Relaxed structures: P4/nmm PbBrF(001) on P4/nmm ThOTe(001)

1 cell of PbBrF(001) on 1 of ThOTe(001), with [010] along [100]; the film is strained by −1.0% and −1.0% in the plane and +1.9% along its normal. The learned potential PET-MAD placed the film on the substrate, for up to three pairs of terminations. DFT then relaxed up to 6 Å on each side of the interface, with the rest of the substrate held and the rest of the film rigid, and the same atoms of each slab alone.

The interface (6 Br, 6 F, 6 O, 6 Pb, 6 Te and 6 Th atoms), relaxed in r2SCAN+rVV10:
36
Lattice="4.1307 0 0 0 4.1307 0 0 0 57.6" pbc="T T F"
Te 2.063 0 6.731
Th 4.127 2.065 8.282
O 2.065 2.066 9.524
O 0 4.13 9.523
Th 2.063 0.001 10.791
Te 0 2.065 12.259
Te 2.065 0 14.387
Th 0 2.065 15.876
O 0 0 17.156
O 2.065 2.065 17.156
Th 2.065 0 18.437
Te 0 2.065 19.925
Te 2.065 0 22.053
Th 4.13 2.065 23.539
O 2.065 2.065 24.813
O 4.13 4.13 24.813
Th 2.064 4.13 26.085
Te 4.129 2.064 27.604
Br 2.063 4.13 29.993
Pb 4.126 2.063 31.222
F 2.06 2.06 32.686
F 4.127 4.129 32.684
Pb 2.061 4.126 34.153
Br 4.125 2.06 35.368
Br 2.059 4.126 37.675
Pb 4.125 2.061 38.896
F 2.059 2.06 40.369
F 4.125 4.126 40.37
Pb 2.06 4.126 41.844
Br 4.125 2.06 43.066
Br 2.059 4.126 45.372
Pb 4.126 2.062 46.609
F 2.062 2.062 48.083
F 4.127 4.128 48.089
Pb 2.054 4.122 49.569
Br 4.127 2.064 50.875

The strained slab of P4/nmm PbBrF(001) alone (6 Br, 6 F and 6 Pb atoms), relaxed in r2SCAN+rVV10:
18
Lattice="4.1307 0 0 0 4.1307 0 0 0 34.56" pbc="T T F"
Br 2.055 4.125 6.816
Pb 4.118 2.056 8.109
F 2.055 2.058 9.573
F 4.119 4.124 9.573
Pb 2.054 4.123 11.042
Br 4.119 2.056 12.274
Br 2.053 4.122 14.58
Pb 4.119 2.056 15.802
F 2.053 2.056 17.275
F 4.119 4.122 17.275
Pb 2.053 4.121 18.749
Br 4.119 2.056 19.971
Br 2.053 4.122 22.278
Pb 4.119 2.058 23.514
F 2.056 2.058 24.988
F 4.121 4.124 24.995
Pb 2.048 4.117 26.475
Br 4.121 2.059 27.781
